Relaxed surfaces of BaSrTeS (R3m)

Miller indices refer to the conventional cell with roughly a = 4.5 Å, c = 22.2 Å. A slab's termination, or an adsorbate's site, needn't be the most stable one. Unless it was free, the lattice is the bulk crystal's, which may come from another functional.

A (11-20) slab with H added as an adsorbate (Ba4HS4Sr4Te4, net moment 1 μB), relaxed in RPBE with the first 8 atoms held:
17
Lattice="8.1216 0 0 2.7072 7.7409 0 0 0 22.8335" pbc="T T F"
Te 7.995 5.394 6.316
Ba 2.895 7.648 6.671
S 2.749 1.734 6.953
Sr 5.319 3.365 6.951
S 6.857 1.63 8.732
Sr 9.336 3.506 8.688
Ba 6.873 7.541 8.816
Te 3.998 5.437 8.986
S 2.809 1.595 11.189
Sr 5.387 3.299 11.249
Te 8.144 5.361 11.406
Ba 2.935 7.39 11.763
S 6.613 1.684 13.296
Sr 1.275 2.993 13.354
Ba 6.756 7.675 13.574
H 1.666 0.688 13.989
Te 4.188 4.818 14.101

A (11-20) slab with H added as an adsorbate (Ba4HS4Sr4Te4), relaxed in RPBE with the first 8 atoms held:
17
Lattice="8.1216 0 0 2.7072 7.7409 0 0 0 22.8335" pbc="T T F"
Te 7.995 5.394 6.316
Ba 2.895 7.648 6.671
S 2.749 1.734 6.953
Sr 5.319 3.365 6.951
S 6.857 1.63 8.732
Sr 9.336 3.506 8.688
Ba 6.873 7.541 8.816
Te 3.998 5.437 8.986
Sr 5.334 3.448 11.368
Te 8.128 5.388 11.364
Ba 2.806 7.557 11.38
S 2.836 1.597 11.519
Sr 1.508 3.4 13.371
Ba 6.766 7.506 13.618
S 6.827 1.825 13.688
Te 4.078 5.355 13.879
H 6.131 2.899 14.174

A (11-20) slab with H added as an adsorbate (Ba4HS4Sr4Te4), relaxed in RPBE with the first 8 atoms held:
17
Lattice="8.1216 0 0 2.7072 7.7409 0 0 0 22.8335" pbc="T T F"
Te 7.995 5.394 6.316
Ba 2.895 7.648 6.671
S 2.749 1.734 6.953
Sr 5.319 3.365 6.951
S 6.857 1.63 8.732
Sr 9.336 3.506 8.688
Ba 6.873 7.541 8.816
Te 3.998 5.437 8.986
Te 8.071 5.448 11.331
Ba 2.825 7.589 11.448
S 2.768 1.685 11.605
Sr 5.283 3.477 11.55
S 6.815 1.752 13.347
Sr 9.274 3.343 13.396
Ba 7.011 7.672 13.672
Te 3.968 5.438 14.024
H 5.673 5.723 14.928

A (11-20) slab with H added as an adsorbate (Ba4HS4Sr4Te4, net moment 1 μB), relaxed in RPBE with the first 8 atoms held:
17
Lattice="8.1216 0 0 2.7072 7.7409 0 0 0 22.8335" pbc="T T F"
Te 7.995 5.394 6.316
Ba 2.895 7.648 6.671
S 2.749 1.734 6.953
Sr 5.319 3.365 6.951
S 6.857 1.63 8.732
Sr 9.336 3.506 8.688
Ba 6.873 7.541 8.816
Te 3.998 5.437 8.986
Te 8.043 5.43 11.271
Ba 2.715 7.649 11.414
S 2.685 1.709 11.677
Sr 5.171 3.626 11.813
S 6.682 1.713 13.38
Sr 9.143 3.376 13.44
Ba 6.875 7.585 13.643
H 5.788 5.126 14.016
Te 3.714 5.554 14.165
